Relaxed structures: I4/mmm Ba2ZnN2(001) on P4/nmm AgLaOS(001)

1 cell of Ba2ZnN2(001) on 1 of AgLaOS(001), with [100] along [100]; the film is strained by −2.3% and −2.3% in the plane and +1.9% along its normal. The learned potential PET-MAD placed the film on the substrate, for up to three pairs of terminations. DFT then relaxed up to 6 Å on each side of the interface, with the rest of the substrate held and the rest of the film rigid, and the same atoms of each slab alone.

The interface (4 Ag, 8 Ba, 4 La, 8 N, 4 O, 4 S and 4 Zn atoms), relaxed in r2SCAN+rVV10:
36
Lattice="4.0521 0 0 0 4.0521 0 0 0 57.6" pbc="T T F"
Ag 0.002 4.048 7.273
S 4.042 2.021 8.476
La 2.024 4.052 10.126
O 2.026 2.026 11.342
O 4.051 4.051 11.316
La 0 2.026 12.571
S 2.026 0 14.107
Ag 0 0 15.845
Ag 2.026 2.026 15.845
S 0 2.026 17.583
La 2.026 0 19.118
O 4.049 0.001 20.338
O 2.022 2.027 20.358
La 4.046 2.027 21.579
S 2.024 0.009 23.191
Ag 1.934 2.05 24.575
Ba 3.932 0.002 26.28
N 1.797 1.896 26.742
Zn 1.914 2.125 28.524
N 1.951 2.212 30.331
Ba 3.958 0.154 30.543
Ba 1.931 2.184 33.006
N 3.958 0.158 33.234
Zn 3.957 0.158 35.059
N 3.957 0.158 36.883
Ba 1.931 2.184 37.111
Ba 3.957 0.158 39.586
N 1.931 2.184 39.814
Zn 1.931 2.184 41.639
N 1.931 2.184 43.463
Ba 3.957 0.158 43.691
Ba 1.928 2.184 46.153
N 3.953 0.164 46.328
Zn 3.959 0.158 48.144
N 3.965 0.154 49.948
Ba 1.94 2.183 50.39

The strained slab of I4/mmm Ba2ZnN2(001) alone (8 Ba, 8 N and 4 Zn atoms), relaxed in r2SCAN+rVV10:
20
Lattice="4.0521 0 0 0 4.0521 0 0 0 38.4" pbc="T T F"
Ba 3.817 0.159 7.201
N 1.643 2.164 7.559
Zn 1.824 2.197 9.364
N 1.919 2.214 11.183
Ba 3.918 0.184 11.387
Ba 1.913 2.216 13.853
N 3.94 0.19 14.081
Zn 3.939 0.19 15.905
N 3.94 0.189 17.73
Ba 1.913 2.216 17.958
Ba 3.94 0.19 20.433
N 1.914 2.216 20.661
Zn 1.913 2.216 22.486
N 1.914 2.215 24.31
Ba 3.939 0.19 24.538
Ba 1.91 2.216 27
N 3.936 0.195 27.175
Zn 3.941 0.19 28.991
N 3.948 0.186 30.795
Ba 1.922 2.214 31.237
